Relaxed crystal structures

Sr4ThO2(O2)4 (I4/m), relaxed in r2SCAN:
{"group": "I4/m", "cell": {"a": 7.799, "c": 6.965}, "sites": [["Th", "2a", 0, 0, 0], ["Sr", "8h", 0.4122, 0.22, 0], ["O", "16i", 0.096, 0.2989, 0.1073], ["O", "4e", 0, 0, 0.3191]]}

Sr4AgTa3O12 (P21/c), relaxed in r2SCAN:
{"group": "P2_1/n", "cell": {"a": 8.172, "b": 8.14, "c": 8.162, "beta": 88.79}, "sites": [["Ag", "2a", 0, 0, 0], ["Ta", "2d", 0, 0, 0.5], ["Ta", "2c", 0, 0.5, 0], ["Ta", "2b", 0.5, 0, 0], ["Sr", "4e", 0.7707, 0.2464, 0.2633], ["Sr", "4e", 0.2701, 0.2612, 0.2789], ["O", "4e", 0.0271, 0.2755, 0.9473], ["O", "4e", 0.9577, 0.2497, 0.5272], ["O", "4e", 0.0478, 0.0428, 0.2762], ["O", "4e", 0.5354, 0.0384, 0.7498], ["O", "4e", 0.2776, 0.955, 0.9584], ["O", "4e", 0.75, 0.9684, 0.4613]]}

SrAgTiTaO6 (R3), relaxed in r2SCAN:
{"group": "R3", "cell": {"a": 5.548, "c": 13.628}, "sites": [["Sr", "3a", 0, 0, 0.255], ["Ag", "3a", 0, 0, 0.7539], ["Ti", "3a", 0, 0, 0.0062], ["Ta", "3a", 0, 0, 0.5053], ["O", "9b", 0.5362, 0.0023, 0.2509], ["O", "9b", 0.4575, -0.0017, 0.75]]}

SrAgTiTaO6 (P21), no spin, relaxed in r2SCAN:
{"group": "P2_1", "cell": {"a": 5.541, "b": 5.555, "c": 7.85, "beta": 90.04}, "sites": [["Ag", "2a", 0.2443, 0, 0.0007], ["Sr", "2a", 0.2487, 0.009, 0.5003], ["Ti", "2a", 0.2514, 0.5079, 0.747], ["Ta", "2a", 0.2531, 0.5045, 0.236], ["O", "2a", 0.0147, 0.2247, 0.2368], ["O", "2a", 0.0175, 0.2256, 0.765], ["O", "2a", 0.2096, 0.4904, 0.5009], ["O", "2a", 0.3049, 0.4969, 0.9951], ["O", "2a", 0.4879, 0.7533, 0.7177], ["O", "2a", 0.4878, 0.7547, 0.2825]]}

Sr11Pb4Ti10O35 (I4), relaxed in r2SCAN:
{"group": "I4", "cell": {"a": 8.735, "c": 20.474}, "sites": [["Sr", "2a", 0, 0, 0.5], ["Sr", "8c", 0.3992, 0.2, 0.5001], ["Sr", "2a", 0, 0, 0.3167], ["Pb", "8c", 0.3929, 0.2116, 0.3129], ["Sr", "2a", 0, 0, 0.6832], ["Sr", "8c", 0.3991, 0.1973, 0.685], ["Ti", "2a", 0, 0, 0.1012], ["Ti", "8c", 0.3993, 0.1998, 0.0959], ["Ti", "2a", 0, 0, 0.9077], ["Ti", "8c", 0.4027, 0.1995, 0.9026], ["O", "2a", 0, 0, 0.0002], ["O", "8c", 0.3975, 0.1957, 0.0009], ["O", "2a", 0, 0, 0.1942], ["O", "8c", 0.3994, 0.2035, 0.1925], ["O", "2a", 0, 0, 0.8059], ["O", "8c", 0.3937, 0.2146, 0.8081], ["O", "8c", 0.1991, 0.0997, 0.0972], ["O", "8c", 0.2995, 0.4003, 0.095], ["O", "4b", 0, 0.5, 0.0975], ["O", "8c", 0.1983, 0.1029, 0.9055], ["O", "8c", 0.3009, 0.4027, 0.908], ["O", "4b", 0, 0.5, 0.9046]]}

Sr11Pb4Ti10O35 (P1), relaxed in r2SCAN:
{"group": "P1", "cell": {"a": 8.734, "b": 8.767, "c": 11.917, "alpha": 69.42, "beta": 68.27, "gamma": 90.23}, "sites": [["Sr", "1a", 0.502, 0.505, 0], ["Sr", "1a", 0.9028, 0.7059, -0.0016], ["Sr", "1a", 0.3023, 0.9046, -0.0014], ["Sr", "1a", 0.7017, 0.104, -0.001], ["Sr", "1a", 0.1018, 0.3046, -0.0002], ["Sr", "1a", 0.6877, 0.6849, 0.6319], ["Pb", "1a", 0.0864, 0.9087, 0.6232], ["Pb", "1a", 0.4767, 0.1062, 0.6249], ["Pb", "1a", 0.8834, 0.3101, 0.6227], ["Pb", "1a", 0.2911, 0.5067, 0.6241], ["Sr", "1a", 0.3172, 0.3247, 0.3675], ["Sr", "1a", 0.7166, 0.5226, 0.3661], ["Sr", "1a", 0.1188, 0.721, 0.3675], ["Sr", "1a", 0.5156, 0.9209, 0.3689], ["Sr", "1a", 0.916, 0.1234, 0.3701], ["Ti", "1a", 0.9029, 0.9062, 0.198], ["Ti", "1a", 0.3042, 0.1087, 0.1938], ["Ti", "1a", 0.7049, 0.3087, 0.1924], ["Ti", "1a", 0.1057, 0.5099, 0.1907], ["Ti", "1a", 0.5071, 0.7114, 0.1888], ["Ti", "1a", 0.0933, 0.1009, 0.8108], ["Ti", "1a", 0.4965, 0.3005, 0.8101], ["Ti", "1a", 0.8983, 0.5032, 0.8084], ["Ti", "1a", 0.3012, 0.7039, 0.8054], ["Ti", "1a", 0.6997, 0.9044, 0.8016], ["O", "1a", 0.0062, 0.0035, -0.0013], ["O", "1a", 0.4, 0.1969, -0.0002], ["O", "1a", 0.8056, 0.3956, 0.0002], ["O", "1a", 0.2028, 0.5979, -0.0003], ["O", "1a", 0.6018, 0.8019, 0.001], ["O", "1a", 0.8084, 0.8105, 0.3859], ["O", "1a", 0.2091, 0.0208, 0.3828], ["O", "1a", 0.6055, 0.2204, 0.3822], ["O", "1a", 0.0084, 0.4192, 0.3818], ["O", "1a", 0.4092, 0.6184, 0.3829], ["O", "1a", 0.2066, 0.1691, 0.6129], ["O", "1a", 0.6075, 0.3915, 0.6125], ["O", "1a", 0.9838, 0.5767, 0.6142], ["O", "1a", 0.4039, 0.7697, 0.6149], ["O", "1a", 0.8085, 0.9705, 0.6159], ["O", "1a", 0.1043, 0.0075, 0.1939], ["O", "1a", 0.5065, 0.2097, 0.189], ["O", "1a", 0.9057, 0.4081, 0.1912], ["O", "1a", 0.3062, 0.6093, 0.1904], ["O", "1a", 0.7073, 0.8098, 0.1904], ["O", "1a", 0.8042, 0.106, 0.1953], ["O", "1a", 0.2059, 0.3089, 0.1907], ["O", "1a", 0.6072, 0.5099, 0.1888], ["O", "1a", 0.0069, 0.7099, 0.1891], ["O", "1a", 0.4052, 0.9092, 0.1923], ["O", "1a", 0.3027, 0.19, 0.8068], ["O", "1a", 0.6959, 0.3884, 0.8141], ["O", "1a", 0.1, 0.5866, 0.8099], ["O", "1a", 0.5013, 0.7866, 0.8112], ["O", "1a", 0.901, 0.9838, 0.8134], ["O", "1a", 0.9977, 0.2883, 0.81], ["O", "1a", 0.3995, 0.4882, 0.8131], ["O", "1a", 0.7939, 0.6842, 0.8167], ["O", "1a", 0.2012, 0.8874, 0.8134], ["O", "1a", 0.6002, 0.0895, 0.8106]]}
